Relaxed structures from a DFT study of these cases:
- an O vacancy with added N near the interface of amorphous Al2O3 on bixbyite In2O3(001)
- an O vacancy near the interface of amorphous Al2O3 on bixbyite In2O3(001)

They can include metastable forms and reference structures, such as a clean host or a free molecule. Learned potentials proposed many of the starting structures, and made any amorphous part.

A periodic cell (Al44In48NO137, charge +2, net moment 1 μB), relaxed in r2SCAN:
230
Lattice="10.1571 0 0 0 10.1571 0 0 0 26.5713" pbc="T T T"
O 6.503 4.038 0.109
O 1.974 4.538 0.257
O 3.878 9.475 0.338
In 2.685 7.768 0.916
In 0.083 4.976 1.026
In 0.215 9.828 1.03
In 7.88 2.699 1.08
In 7.586 7.755 1.11
In 5.294 0.574 1.218
In 2.705 2.789 1.196
In 5.335 5.433 1.223
O 9.314 1.236 2.07
O 1.193 6.435 2.118
O 6.297 9.094 2.124
O 4.203 4.033 2.207
O 3.998 6.797 2.33
O 1.715 9.163 2.402
O 3.664 1.334 2.535
O 8.745 4.137 2.457
O 6.779 6.339 2.512
O 9.062 8.656 2.45
O 6.506 1.743 2.603
O 1.383 3.624 2.657
In 7.816 0.118 3.27
In 2.648 5.241 3.257
In 9.973 2.676 3.619
In 0.47 7.758 3.601
In 5.508 7.757 3.641
In 4.915 2.666 3.717
In 2.654 0.152 3.957
In 7.788 5.222 4.016
O 8.718 1.27 4.832
O 1.333 1.699 4.792
O 6.44 3.663 4.804
O 9.107 6.806 4.783
O 4.008 8.727 4.784
O 6.789 9.203 4.841
O 3.651 4.131 4.869
O 1.715 6.327 4.855
O 9.203 4.023 5.235
O 6.314 6.439 5.233
O 1.241 9.099 5.2
O 4.09 1.332 5.286
In 0.096 0.493 6.131
In 2.647 7.737 6.148
In 2.67 2.727 6.16
In 7.783 2.688 6.184
In 5.219 4.859 6.171
In 0.144 5.575 6.179
In 7.768 7.79 6.15
In 5.235 9.976 6.181
O 4.067 6.367 7.131
O 6.358 1.347 7.196
O 1.257 4.049 7.195
O 9.186 9.122 7.187
O 1.656 1.296 7.484
O 6.812 4.134 7.531
O 8.707 6.352 7.534
O 9.095 1.727 7.632
O 1.323 6.818 7.64
O 6.419 8.756 7.595
O 3.621 9.08 7.614
O 4.011 3.661 7.663
In 7.761 0.172 8.425
In 2.663 5.24 8.413
In 4.946 7.639 8.556
In 0.475 2.724 8.721
In 5.655 2.74 8.716
In 9.891 7.733 8.732
In 2.293 10.117 8.861
In 7.774 5.24 9.079
O 6.405 6.838 9.837
O 4.091 0.449 9.887
N 4.032 1.854 9.886
O 9.122 3.665 9.862
O 3.638 6.566 9.932
O 1.318 8.64 9.941
O 8.739 9.195 9.947
O 6.814 1.29 10.02
O 1.72 4.155 9.991
O 1.216 1.307 10.269
O 6.386 4.086 10.308
O 9.182 6.421 10.335
In 7.822 2.736 11.301
In 0.116 4.857 11.31
In 5.247 5.609 11.298
In 7.745 7.769 11.303
In 0.105 9.995 11.345
In 2.619 2.66 11.373
In 2.535 7.677 11.386
In 5.371 0.635 11.573
O 4.12 4.038 12.167
O 6.26 9.097 12.234
O 9.199 1.363 12.401
O 1.174 6.382 12.403
O 6.783 6.37 12.62
O 1.709 9.181 12.647
O 8.752 4.128 12.656
O 4 6.87 12.675
O 9.108 8.743 12.669
O 3.685 1.294 12.832
O 6.527 1.89 12.764
O 1.336 3.615 12.75
In 2.709 5.23 13.421
In 7.746 0.103 13.511
In 0.389 7.707 13.895
In 9.981 2.728 13.972
In 4.927 2.754 13.95
In 5.493 7.712 13.986
In 7.846 5.295 14.183
In 2.56 0.057 14.318
O 3.765 4.21 14.833
O 8.883 6.969 14.896
O 6.98 8.932 14.895
O 4.163 9.033 14.999
O 1.064 1.412 15.083
O 6.702 3.568 15.129
O 8.684 1.125 15.23
O 5.809 1.214 15.216
O 2.136 6.306 15.246
O 6.063 6.108 15.263
O 9.324 4.167 15.351
O 1.101 8.932 15.442
Al 7.246 1.994 15.819
Al 7.999 8.068 15.994
Al 4.779 0.12 16.114
Al 10.145 0.173 16.129
O 3.342 1.159 16.236
Al 6.053 4.741 16.331
Al 3.055 4.904 16.323
O 1.583 3.866 16.412
Al 1.694 7.265 16.724
Al 1.923 2.094 16.751
Al 0.034 4.759 16.757
O 9.141 9.057 16.943
O 4.629 4.08 17.129
O 0.117 6.494 17.204
O 7.496 4.862 17.422
O 7.055 7.572 17.372
O 0.642 1.077 17.548
O 7.298 2.053 17.57
O 5.582 9.874 17.593
O 2.857 6.102 17.655
O 1.474 8.498 18.028
O 9.774 3.919 18.344
Al 7.605 6.307 18.439
Al 9.877 8.135 18.394
O 2.459 2.785 18.465
Al 8.014 3.437 18.462
Al 4.183 3.195 18.588
Al 5.857 8.277 18.605
Al 6.511 0.8 18.734
O 4.141 7.983 18.984
Al 0.765 0.704 19.297
O 5.011 1.796 19.376
Al 1.109 3.583 19.386
Al 3.373 6.217 19.425
O 6.213 6.586 19.419
Al 2.605 8.713 19.373
O 8.917 6.948 19.466
O 6.827 9.396 19.611
O 9.751 9.534 19.622
O 6.925 3.908 19.733
O 4.296 4.563 19.671
O 2.467 0.269 19.764
O 7.725 1.45 20.026
O 0.316 2.188 20.19
O 1.899 4.867 20.288
O 2.1 7.315 20.301
Al 5.95 5.311 20.619
Al 8.242 9.832 20.673
Al 3.946 1.01 20.781
Al 6.506 2.563 20.93
O 4.295 6.264 21.224
Al 8.58 6.781 21.276
Al 3.701 4.241 21.443
O 3.113 2.477 21.515
Al 9.29 2.268 21.593
O 5.553 1.217 21.732
O 7.319 5.674 21.748
Al 1.668 6.166 21.655
O 5.459 3.94 21.803
O 7.91 8.369 21.805
O 3.748 9.492 21.767
O 9.176 0.536 22.022
O 10.062 6.11 22.014
O 7.779 2.949 22.108
Al 4.002 7.721 22.203
O 0.173 3.389 22.526
O 2.523 4.676 22.734
Al 1.851 2.851 22.831
O 1.499 0.97 22.937
O 2.409 7.355 22.863
Al 6.949 4.23 23.092
Al 2.94 10.149 23.196
Al 6.954 8.288 23.345
Al 0.017 0.068 23.398
Al 9.96 4.952 23.414
Al 5.742 1.179 23.478
O 5.229 7.739 23.496
O 0.117 8.562 23.947
O 6.911 10.015 23.977
O 4.117 0.917 24.116
O 6.179 2.723 24.162
O 8.439 4.658 24.18
O 6.127 5.385 24.172
O 7.956 7.361 24.435
Al 1.76 7.708 24.534
O 1.692 3.135 24.614
O 0.858 5.875 24.571
O 2.494 9.356 24.655
O 9.507 1.047 24.78
Al 4.843 6.374 24.881
Al 2.346 4.869 25.13
O 4.128 4.6 25.335
Al 7.495 5.781 25.262
Al 7.937 0.348 25.364
O 3.146 6.824 25.441
Al 9.456 7.762 25.382
Al 0.483 2.243 25.562
Al 5.286 3.279 25.564
Al 3.238 0.474 25.736
O 6.029 6.75 26.288
O 0.88 8.075 26.324
O 8.616 9.141 26.298
O 4.237 2.011 26.424
O 1.604 1.168 26.529
O 6.958 1.167 26.512
O 9.609 3.222 26.546
O 8.796 6.335 26.542

A periodic cell (Al44In48NO137, charge +1), relaxed in r2SCAN:
230
Lattice="10.1571 0 0 0 10.1571 0 0 0 26.5713" pbc="T T T"
O 6.515 4.056 0.11
O 1.988 4.538 0.258
O 3.905 9.493 0.346
In 2.712 7.783 0.938
In 7.905 2.717 1.096
In 0.115 4.993 1.057
In 7.63 7.773 1.134
In 0.248 9.841 1.052
In 5.321 0.591 1.238
In 2.737 2.811 1.226
In 5.379 5.456 1.256
O 9.35 1.258 2.071
O 1.242 6.456 2.138
O 6.337 9.113 2.134
O 4.237 4.055 2.229
O 4.046 6.824 2.349
O 1.764 9.19 2.417
O 3.706 1.359 2.55
O 8.781 4.154 2.462
O 6.83 6.357 2.523
O 9.117 8.673 2.461
O 6.544 1.76 2.615
O 1.42 3.66 2.678
In 7.864 0.135 3.294
In 2.701 5.27 3.305
In 10.021 2.69 3.643
In 0.543 7.79 3.643
In 5.569 7.774 3.675
In 4.963 2.694 3.754
In 2.721 0.17 3.991
In 7.846 5.242 4.042
O 8.787 1.279 4.837
O 1.396 1.726 4.804
O 6.487 3.702 4.81
O 9.172 6.824 4.78
O 4.074 8.74 4.821
O 6.854 9.202 4.848
O 3.716 4.17 4.913
O 1.805 6.385 4.891
O 9.267 4.043 5.239
O 6.382 6.453 5.243
O 1.339 9.123 5.23
O 4.148 1.345 5.295
In 0.19 0.514 6.167
In 2.733 2.746 6.192
In 7.824 2.699 6.178
In 5.277 4.924 6.242
In 0.23 5.602 6.189
In 2.757 7.787 6.249
In 7.838 7.787 6.193
In 5.301 9.969 6.215
O 6.397 1.359 7.16
O 1.341 4.095 7.206
O 4.182 6.461 7.246
O 9.279 9.127 7.164
O 1.735 1.327 7.519
O 6.851 4.093 7.525
O 8.832 6.352 7.526
O 9.167 1.757 7.605
O 6.519 8.755 7.613
O 4.066 3.673 7.704
O 1.424 6.847 7.668
O 3.753 9.204 7.703
In 7.836 0.188 8.373
In 2.761 5.292 8.467
In 5.625 2.689 8.732
In 0.534 2.757 8.71
In 5.044 7.795 8.823
In 10.04 7.782 8.752
In 2.594 0.201 9.011
In 7.868 5.167 9.02
O 6.489 6.546 9.7
O 6.904 1.35 9.898
O 3.99 1.588 9.875
O 9.173 3.667 9.869
O 8.841 9.221 9.882
O 1.77 4.158 9.993
O 3.687 6.501 10.027
O 1.533 8.762 9.956
O 1.223 1.375 10.304
O 6.37 3.966 10.334
O 9.238 6.468 10.305
N 5.665 8.884 10.764
In 7.628 7.786 11.1
In 5.234 0.698 11.302
In 2.656 2.647 11.331
In 7.83 2.702 11.277
In 0.132 4.905 11.291
In 5.243 5.513 11.281
In 0.133 9.994 11.295
In 2.717 7.749 11.491
O 4.645 8.798 11.951
O 4.169 3.891 12.167
O 9.229 1.388 12.398
O 1.156 6.415 12.413
O 8.697 4.148 12.623
O 6.709 6.485 12.57
O 8.943 8.784 12.563
O 6.477 1.665 12.677
O 1.289 3.604 12.709
O 1.59 9.172 12.695
O 3.573 1.294 12.842
O 3.921 6.546 12.8
In 7.777 0.163 13.491
In 2.595 5.123 13.464
In 0.282 7.755 13.8
In 4.872 2.68 13.898
In 9.954 2.763 13.955
In 5.291 7.639 13.956
In 7.787 5.341 14.108
In 2.503 0.064 14.301
O 6.874 8.899 14.69
O 3.695 4.102 14.86
O 8.822 7.003 14.857
O 0.999 1.417 15.089
O 6.659 3.538 15.072
O 4.064 8.997 15.054
O 8.622 1.119 15.233
O 5.744 1.194 15.228
O 6.028 6.09 15.228
O 9.275 4.208 15.312
O 2.128 6.256 15.283
O 1.024 8.91 15.427
Al 7.178 1.984 15.813
Al 7.882 8.1 15.901
Al 4.696 0.111 16.12
Al 10.098 0.164 16.117
O 3.271 1.143 16.259
Al 6.005 4.709 16.275
Al 3.006 4.892 16.324
O 1.515 3.861 16.419
Al 1.861 2.093 16.741
Al 10.136 4.774 16.731
Al 1.639 7.259 16.695
O 9.038 9.066 16.895
O 4.602 4.088 17.137
O 0.05 6.507 17.18
O 6.973 7.588 17.307
O 7.443 4.862 17.384
O 0.584 1.072 17.545
O 7.25 2.059 17.563
O 5.545 9.879 17.58
O 2.793 6.085 17.674
O 1.414 8.495 18.008
O 9.722 3.933 18.327
Al 9.808 8.145 18.341
Al 7.965 3.456 18.434
Al 7.552 6.327 18.372
O 2.415 2.788 18.46
Al 4.14 3.194 18.582
Al 5.804 8.281 18.582
Al 6.469 0.799 18.727
O 4.092 7.991 18.964
Al 0.722 0.71 19.29
Al 2.551 8.712 19.348
O 4.965 1.788 19.369
Al 1.066 3.603 19.363
Al 3.321 6.212 19.421
O 6.171 6.584 19.375
O 8.855 6.963 19.426
O 6.785 9.387 19.597
O 9.7 9.539 19.593
O 6.885 3.905 19.718
O 4.257 4.556 19.677
O 2.42 0.264 19.765
O 7.679 1.439 20.024
O 0.28 2.203 20.179
O 1.851 4.885 20.27
O 2.07 7.33 20.307
Al 5.924 5.32 20.595
Al 8.206 9.839 20.659
Al 3.918 1.008 20.778
Al 6.487 2.57 20.927
O 4.278 6.279 21.21
Al 8.556 6.791 21.245
Al 3.692 4.24 21.443
O 3.097 2.481 21.514
Al 9.28 2.28 21.595
O 5.534 1.23 21.734
O 7.298 5.685 21.72
Al 1.649 6.178 21.653
O 5.446 3.953 21.801
O 7.892 8.378 21.796
O 3.734 9.508 21.772
O 9.167 0.543 22.012
O 10.038 6.127 22.005
O 7.768 2.965 22.094
Al 3.992 7.732 22.199
O 0.16 3.399 22.529
O 2.503 4.686 22.712
Al 1.839 2.861 22.828
O 1.494 0.978 22.939
O 2.403 7.362 22.868
Al 6.941 4.251 23.082
Al 2.939 0.008 23.208
Al 6.951 8.302 23.348
Al 0.009 0.082 23.394
Al 9.955 4.97 23.411
Al 5.741 1.197 23.48
O 5.225 7.755 23.49
O 0.123 8.581 23.954
O 6.914 10.033 23.981
O 4.118 0.937 24.122
O 6.181 2.742 24.159
O 8.433 4.678 24.17
O 6.133 5.41 24.165
O 7.961 7.383 24.438
Al 1.77 7.721 24.547
O 1.696 3.145 24.608
O 0.865 5.881 24.565
O 2.508 9.368 24.667
O 9.512 1.067 24.779
Al 4.845 6.381 24.89
Al 2.347 4.873 25.134
O 4.129 4.606 25.304
Al 7.498 5.8 25.267
Al 7.945 0.365 25.372
Al 9.462 7.782 25.39
O 3.153 6.835 25.452
Al 0.495 2.257 25.573
Al 5.294 3.296 25.57
Al 3.254 0.491 25.75
O 6.039 6.757 26.29
O 0.895 8.085 26.33
O 8.63 9.161 26.305
O 4.252 2.029 26.433
O 1.622 1.184 26.535
O 6.971 1.194 26.515
O 9.623 3.249 26.547
O 8.812 6.352 26.542

A periodic cell (Al44In48NO137, charge +2, net moment 1 μB), relaxed in HSE06:
230
Lattice="10.1571 0 0 0 10.1571 0 0 0 26.5713" pbc="T T T"
O 6.459 3.989 0.164
O 1.961 4.503 0.255
O 3.872 9.479 0.357
In 2.69 7.768 0.926
In 0.086 4.957 1.036
In 7.876 2.683 1.095
In 7.6 7.749 1.123
In 0.217 9.825 1.05
In 5.295 0.565 1.227
In 2.711 2.781 1.211
In 5.349 5.423 1.246
O 9.314 1.228 2.088
O 1.192 6.417 2.128
O 6.306 9.084 2.127
O 4.195 4.036 2.227
O 4.002 6.787 2.331
O 1.712 9.154 2.412
O 3.667 1.33 2.549
O 8.749 4.126 2.466
O 6.788 6.337 2.52
O 9.066 8.654 2.464
O 6.499 1.722 2.617
O 1.387 3.613 2.666
In 7.819 0.116 3.279
In 2.646 5.23 3.267
In 9.981 2.669 3.628
In 0.475 7.747 3.606
In 5.513 7.755 3.641
In 4.913 2.661 3.725
In 2.655 0.147 3.964
In 7.798 5.219 4.023
O 8.727 1.271 4.839
O 1.34 1.693 4.805
O 6.444 3.664 4.803
O 9.113 6.798 4.792
O 4.013 8.722 4.776
O 6.792 9.197 4.841
O 3.652 4.116 4.886
O 1.719 6.322 4.859
O 9.211 4.025 5.24
O 6.319 6.438 5.231
O 1.245 9.094 5.199
O 4.09 1.324 5.292
In 0.102 0.492 6.136
In 2.652 7.734 6.144
In 7.773 7.789 6.149
In 2.68 2.711 6.181
In 7.791 2.692 6.182
In 5.225 4.859 6.164
In 0.153 5.572 6.188
In 5.241 9.972 6.172
O 4.066 6.354 7.131
O 6.352 1.358 7.187
O 1.274 4.043 7.212
O 9.179 9.13 7.179
O 1.64 1.282 7.497
O 6.831 4.15 7.521
O 8.716 6.364 7.539
O 9.095 1.737 7.634
O 1.323 6.814 7.636
O 6.422 8.763 7.589
O 3.644 9.069 7.592
O 4.044 3.666 7.671
In 7.756 0.19 8.41
In 2.666 5.242 8.417
In 4.951 7.629 8.534
In 0.473 2.727 8.736
In 5.673 2.773 8.704
In 9.89 7.752 8.723
In 2.328 10.121 8.861
In 7.777 5.254 9.079
O 3.922 1.929 9.781
O 6.398 6.845 9.83
O 9.117 3.685 9.87
O 3.631 6.598 9.927
O 1.299 8.665 9.917
O 8.724 9.222 9.934
N 3.989 0.592 9.994
O 6.779 1.35 9.968
O 1.718 4.178 10.005
O 1.216 1.37 10.303
O 6.366 4.107 10.294
O 9.18 6.441 10.333
In 7.796 2.752 11.295
In 0.102 4.882 11.32
In 5.231 5.629 11.293
In 7.737 7.781 11.292
In 0.099 10.029 11.324
In 2.589 2.708 11.408
In 2.508 7.685 11.379
In 5.359 0.597 11.553
O 4.087 4.07 12.15
O 6.29 9.103 12.246
O 9.173 1.381 12.394
O 1.165 6.411 12.436
O 8.727 4.143 12.645
O 6.768 6.381 12.608
O 9.098 8.773 12.634
O 1.712 9.216 12.595
O 6.49 1.874 12.73
O 3.987 6.885 12.669
O 3.638 1.358 12.826
O 1.308 3.676 12.766
In 7.736 0.107 13.505
In 2.71 5.264 13.45
In 4.914 2.744 13.937
In 0.347 7.766 13.869
In 9.964 2.746 13.956
In 5.489 7.72 13.983
In 7.835 5.305 14.175
In 2.531 0.088 14.298
O 3.763 4.193 14.827
O 8.879 6.973 14.878
O 6.98 8.93 14.889
O 4.158 9.068 14.945
O 1.049 1.477 15.083
O 6.692 3.566 15.118
O 8.662 1.129 15.221
O 5.794 1.223 15.213
O 9.301 4.16 15.341
O 6.064 6.104 15.257
O 2.208 6.298 15.316
O 1.025 9.046 15.327
Al 7.229 1.996 15.817
Al 7.996 8.064 15.986
Al 4.763 0.119 16.098
Al 10.121 0.196 16.101
O 3.323 1.149 16.22
Al 6.052 4.733 16.323
Al 3.069 4.861 16.337
O 1.573 3.86 16.42
Al 1.908 2.085 16.736
Al 0.008 4.714 16.755
Al 1.71 7.114 16.83
O 9.143 9.05 16.93
O 4.635 4.061 17.133
O 0.095 6.441 17.203
O 7.487 4.849 17.427
O 7.059 7.564 17.369
O 0.641 1.06 17.539
O 7.284 2.044 17.569
O 5.565 9.865 17.583
O 2.857 6.01 17.724
O 1.473 8.44 18.009
O 9.761 3.89 18.346
Al 7.607 6.3 18.436
Al 9.859 8.15 18.379
O 2.455 2.771 18.462
Al 7.999 3.422 18.466
Al 4.177 3.182 18.595
Al 5.854 8.267 18.596
Al 6.494 0.79 18.73
O 4.138 7.958 18.971
Al 0.77 0.703 19.289
O 4.998 1.777 19.379
Al 1.111 3.575 19.384
O 6.214 6.57 19.415
Al 2.602 8.686 19.362
Al 3.389 6.192 19.467
O 8.915 6.954 19.459
O 6.825 9.388 19.596
O 9.754 9.534 19.608
O 6.924 3.89 19.743
O 4.305 4.537 19.691
O 2.463 0.239 19.757
O 7.714 1.437 20.028
O 0.318 2.18 20.189
O 1.902 4.851 20.295
O 2.116 7.302 20.315
Al 5.957 5.295 20.623
Al 8.242 9.827 20.663
Al 3.943 0.994 20.787
Al 6.507 2.552 20.941
O 4.3 6.255 21.226
Al 8.582 6.777 21.273
O 3.112 2.458 21.523
Al 3.707 4.215 21.452
Al 9.293 2.257 21.595
O 5.548 1.212 21.74
O 7.328 5.666 21.744
Al 1.677 6.149 21.664
O 5.466 3.933 21.816
O 7.907 8.366 21.799
O 3.745 9.487 21.779
O 9.185 0.524 22.017
O 10.067 6.106 22.011
O 7.781 2.934 22.118
Al 4.001 7.712 22.21
O 0.17 3.384 22.521
O 2.524 4.656 22.731
Al 1.844 2.842 22.832
O 1.5 0.963 22.949
O 2.417 7.337 22.875
Al 6.956 4.223 23.101
Al 2.944 10.148 23.208
Al 6.953 8.295 23.342
Al 0.018 0.065 23.404
Al 9.972 4.949 23.41
Al 5.739 1.181 23.487
O 5.237 7.727 23.494
O 0.13 8.563 23.959
O 6.909 10.017 23.983
O 4.118 0.915 24.128
O 6.179 2.72 24.178
O 8.448 4.674 24.176
O 6.139 5.38 24.184
O 7.965 7.389 24.439
Al 1.773 7.698 24.545
O 1.675 3.129 24.611
O 0.875 5.865 24.567
O 2.506 9.348 24.662
O 9.504 1.042 24.784
Al 4.846 6.355 24.896
Al 2.341 4.849 25.136
Al 7.511 5.816 25.244
O 4.123 4.591 25.319
Al 7.937 0.342 25.372
Al 9.467 7.778 25.395
O 3.156 6.82 25.465
Al 0.478 2.239 25.574
Al 5.276 3.269 25.578
Al 3.234 0.47 25.749
O 6.042 6.724 26.298
O 0.89 8.076 26.335
O 8.626 9.144 26.316
O 4.226 2.001 26.435
O 6.961 1.149 26.529
O 1.597 1.163 26.54
O 8.803 6.342 26.54
O 9.597 3.211 26.559

A periodic cell (Al44In48NO137, charge +1), relaxed in HSE06:
230
Lattice="10.1571 0 0 0 10.1571 0 0 0 26.5713" pbc="T T T"
O 6.454 4.008 0.172
O 1.958 4.51 0.265
O 3.879 9.502 0.369
In 2.694 7.791 0.953
In 7.88 2.703 1.115
In 0.096 4.972 1.077
In 0.227 9.847 1.08
In 2.723 2.805 1.246
In 7.623 7.772 1.152
In 5.302 0.587 1.251
In 5.369 5.451 1.277
O 9.323 1.253 2.102
O 1.212 6.446 2.148
O 6.322 9.107 2.145
O 4.205 4.062 2.246
O 4.024 6.819 2.351
O 1.733 9.184 2.434
O 8.755 4.147 2.48
O 6.811 6.36 2.535
O 9.093 8.678 2.483
O 3.681 1.356 2.567
O 6.512 1.744 2.633
O 1.392 3.65 2.69
In 7.835 0.135 3.319
In 2.668 5.266 3.313
In 9.992 2.689 3.664
In 0.511 7.778 3.654
In 5.54 7.78 3.682
In 4.932 2.693 3.763
In 2.688 0.168 4.005
In 7.815 5.238 4.056
O 1.361 1.714 4.819
O 6.455 3.698 4.827
O 9.136 6.822 4.803
O 4.041 8.741 4.825
O 8.757 1.284 4.861
O 3.68 4.162 4.913
O 1.764 6.381 4.894
O 6.816 9.203 4.867
O 6.349 6.452 5.241
O 1.297 9.123 5.238
O 4.116 1.344 5.303
O 9.226 4.044 5.256
In 0.152 0.509 6.189
In 2.695 2.741 6.194
In 7.791 2.704 6.204
In 5.237 4.928 6.234
In 0.187 5.604 6.204
In 7.789 7.787 6.208
In 5.259 9.971 6.229
In 2.713 7.788 6.25
O 6.365 1.362 7.188
O 1.295 4.084 7.205
O 4.142 6.47 7.233
O 9.223 9.131 7.186
O 1.689 1.332 7.533
O 6.815 4.121 7.542
O 8.781 6.367 7.55
O 9.116 1.74 7.635
O 6.454 8.752 7.631
O 4.041 3.68 7.669
O 1.378 6.835 7.661
O 3.697 9.218 7.694
In 7.782 0.167 8.399
In 2.717 5.26 8.443
In 0.488 2.75 8.723
In 5.59 2.708 8.729
In 4.957 7.786 8.824
In 10.007 7.791 8.752
In 2.596 0.242 9.026
In 7.813 5.209 9.052
O 6.483 6.695 9.803
O 6.806 1.292 9.942
O 3.953 1.702 9.851
O 9.127 3.676 9.87
O 1.474 8.792 9.902
O 8.774 9.196 9.924
O 1.713 4.134 9.978
O 3.66 6.356 9.993
O 1.217 1.384 10.326
O 6.371 3.999 10.305
O 9.251 6.444 10.311
N 4.666 8.907 10.785
In 7.732 7.709 11.222
In 5.158 0.719 11.297
In 2.647 2.695 11.329
In 7.809 2.703 11.271
In 0.151 4.896 11.301
In 5.254 5.541 11.281
In 0.129 9.995 11.288
In 2.783 7.83 11.373
O 5.817 8.764 11.822
O 4.161 3.954 12.177
O 9.207 1.377 12.382
O 1.226 6.44 12.369
O 8.75 4.106 12.629
O 6.799 6.335 12.597
O 8.982 8.794 12.595
O 6.452 1.683 12.651
O 1.343 3.652 12.738
O 4.004 6.728 12.742
O 1.627 9.189 12.658
O 3.595 1.315 12.836
In 2.69 5.223 13.42
In 7.752 0.178 13.48
In 0.348 7.755 13.778
In 4.888 2.699 13.898
In 10 2.748 13.927
In 5.428 7.639 13.953
In 7.855 5.289 14.145
In 2.527 0.053 14.287
O 6.956 8.894 14.711
O 3.776 4.193 14.83
O 8.89 6.979 14.831
O 4.149 9.037 14.962
O 1.026 1.408 15.072
O 6.682 3.545 15.079
O 8.647 1.112 15.22
O 5.79 1.211 15.212
O 9.306 4.151 15.327
O 6.1 6.108 15.255
O 2.153 6.262 15.274
O 1.063 8.912 15.402
Al 7.223 1.993 15.813
Al 7.955 8.064 15.899
Al 4.742 0.117 16.087
Al 10.13 0.155 16.096
O 3.307 1.142 16.219
Al 6.018 4.712 16.275
Al 3.032 4.893 16.307
O 1.561 3.846 16.404
Al 1.894 2.077 16.729
Al 0.015 4.743 16.728
Al 1.65 7.228 16.704
O 9.094 9.048 16.883
O 4.615 4.075 17.13
O 0.068 6.475 17.174
O 7.029 7.596 17.318
O 7.455 4.858 17.393
O 0.624 1.053 17.529
O 7.274 2.055 17.567
O 5.559 9.882 17.568
O 2.814 6.074 17.666
O 1.431 8.469 18.009
O 9.743 3.915 18.32
Al 9.825 8.146 18.345
Al 7.98 3.456 18.435
Al 7.577 6.323 18.379
O 2.434 2.771 18.455
Al 4.154 3.192 18.58
Al 5.83 8.282 18.572
Al 6.478 0.802 18.727
O 4.115 7.982 18.953
Al 0.743 0.704 19.279
Al 2.575 8.7 19.342
O 4.978 1.787 19.373
Al 1.085 3.587 19.359
Al 3.337 6.204 19.418
O 6.193 6.583 19.373
O 8.879 6.962 19.431
O 6.8 9.394 19.588
O 9.714 9.541 19.585
O 6.908 3.9 19.726
O 4.276 4.555 19.671
O 2.436 0.25 19.76
O 7.689 1.437 20.038
O 0.29 2.192 20.169
O 1.869 4.881 20.249
O 2.1 7.324 20.31
Al 5.937 5.318 20.595
Al 8.221 9.837 20.655
Al 3.923 1.008 20.785
Al 6.491 2.57 20.934
O 4.287 6.273 21.207
Al 8.565 6.79 21.249
Al 3.696 4.237 21.432
O 3.097 2.479 21.511
Al 9.275 2.271 21.582
Al 1.665 6.167 21.65
O 5.53 1.236 21.742
O 7.308 5.684 21.722
O 5.452 3.954 21.799
O 7.894 8.378 21.793
O 3.736 9.508 21.783
O 9.181 0.537 22.011
O 10.053 6.126 21.998
O 7.766 2.954 22.11
Al 3.992 7.727 22.199
O 0.155 3.399 22.507
O 2.496 4.679 22.688
Al 1.83 2.864 22.821
O 2.41 7.354 22.872
O 1.498 0.982 22.953
Al 6.947 4.251 23.091
Al 2.943 0.01 23.217
Al 6.947 8.315 23.344
Al 0.012 0.089 23.406
Al 9.971 4.969 23.403
Al 5.735 1.207 23.488
O 5.229 7.747 23.486
O 0.13 8.589 23.969
O 6.908 10.042 23.985
O 4.116 0.939 24.136
O 6.171 2.748 24.176
O 8.443 4.704 24.165
O 6.14 5.409 24.18
O 7.962 7.419 24.445
O 1.66 3.161 24.6
O 0.877 5.883 24.561
Al 1.774 7.717 24.552
O 2.513 9.365 24.671
O 9.501 1.069 24.786
Al 4.841 6.367 24.903
Al 2.332 4.871 25.154
Al 7.51 5.843 25.248
O 4.113 4.603 25.293
Al 7.936 0.365 25.382
Al 9.466 7.806 25.408
O 3.152 6.833 25.474
Al 0.478 2.266 25.584
Al 5.272 3.289 25.585
Al 3.237 0.492 25.762
O 6.039 6.736 26.301
O 0.894 8.098 26.345
O 8.628 9.171 26.328
O 4.225 2.025 26.446
O 1.599 1.189 26.545
O 6.958 1.177 26.533
O 8.806 6.367 26.545
O 9.595 3.238 26.567
